Relaxed surfaces of Cd2SeS (P-4m2)

Miller indices refer to the conventional cell with roughly a = 4.2 Å, c = 6.0 Å. A slab's termination, or an adsorbate's site, needn't be the most stable one. Unless it was free, the lattice is the bulk crystal's, which may come from another functional.

A (112) slab (14 Cd, 7 S and 7 Se atoms), relaxed in r2SCAN+rVV10:
28
Lattice="5.9765 0 0 0 8.4488 0 0 0 27.1551" pbc="T T F"
Se 0.07 4.266 6.976
S 0.025 8.394 7.141
Cd 4.905 2.08 7.697
Cd 4.757 6.353 7.761
Cd 1.443 8.381 9.216
Cd 1.361 4.275 9.261
Se 2.905 2.125 9.353
S 2.905 6.307 9.415
Se 5.932 0.004 11.442
S 5.913 4.206 11.414
Cd 4.395 2.149 11.532
Cd 4.434 6.283 11.471
Cd 1.392 4.157 13.504
S 2.903 2.104 13.578
Se 2.888 6.328 13.578
Cd 1.392 0.051 13.651
Cd 4.395 2.059 15.623
S 5.913 0.002 15.741
Se 5.932 4.204 15.714
Cd 4.434 6.373 15.684
S 2.905 6.349 17.74
Se 2.905 2.083 17.802
Cd 1.443 4.276 17.939
Cd 1.361 8.381 17.895
Cd 4.757 6.304 19.394
Cd 4.905 2.128 19.459
S 0.025 4.262 20.014
Se 0.07 8.39 20.179

A (100) slab (8 Cd, 4 S and 4 Se atoms), relaxed in r2SCAN+rVV10 with the first 8 atoms held:
16
Lattice="4.2261 0 0 0 5.9718 0 0 0 29.1712" pbc="T T F"
Se 0 0 11.416
Cd 2.113 1.565 11.416
S 2.113 2.986 13.529
Cd 0 4.407 13.529
Se 0 0 15.642
Cd 2.113 1.565 15.642
S 2.113 2.986 17.755
Cd 0 4.407 17.755
Se 0 5.878 6.961
Cd 2.113 1.151 7.737
Cd 0 4.49 9.185
S 2.113 3.045 9.351
Se 0 0.02 19.866
Cd 2.113 1.598 19.92
Cd 0 4.031 21.564
S 2.113 2.879 22.091

A (110) slab (10 Cd, 5 S and 5 Se atoms), relaxed in r2SCAN+rVV10:
20
Lattice="5.9718 0 0 0 5.9765 0 0 0 29.3214" pbc="T T F"
Cd 4.519 1.421 8.454
Se 0.217 3.207 8.532
S 2.821 5.807 8.722
Cd 1.546 1.544 10.158
Cd 4.436 4.421 10.164
Se 5.951 0.029 11.656
S 3.008 2.967 11.69
Cd 1.569 4.501 13.123
Cd 4.416 1.491 13.21
Se 0 3.033 14.661
S 2.986 5.959 14.661
Cd 1.556 1.491 16.111
Cd 4.402 4.501 16.198
S 2.964 2.967 17.631
Se 0.021 0.029 17.665
Cd 4.426 1.544 19.164
Cd 1.536 4.421 19.158
S 3.151 5.807 20.599
Se 5.755 3.207 20.789
Cd 1.453 1.421 20.868

A (001) slab (12 Cd, 6 S and 6 Se atoms), relaxed in r2SCAN+rVV10 with the first 14 atoms held:
24
Lattice="5.9765 0 0 0 5.9765 0 0 0 32.2955" pbc="T T F"
Se 0 0 11.597
Se 2.988 2.988 11.597
Cd 1.494 1.494 13.162
Cd 4.482 4.482 13.162
S 2.988 0 14.583
S 0 2.988 14.583
Cd 4.482 1.494 16.004
Cd 1.494 4.482 16.004
Se 0 0 17.569
Se 2.988 2.988 17.569
Cd 1.494 1.494 19.134
Cd 4.482 4.482 19.134
S 2.988 0 20.555
S 0 2.988 20.555
Cd 4.482 4.482 8.369
S 2.836 0.152 8.549
S 0.152 2.836 8.549
Cd 4.482 1.494 10.011
Cd 1.494 4.482 10.011
Cd 4.482 1.494 21.995
Cd 1.494 4.482 21.995
Se 3.218 3.218 23.605
Se 5.747 5.747 23.605
Cd 1.494 1.494 23.791
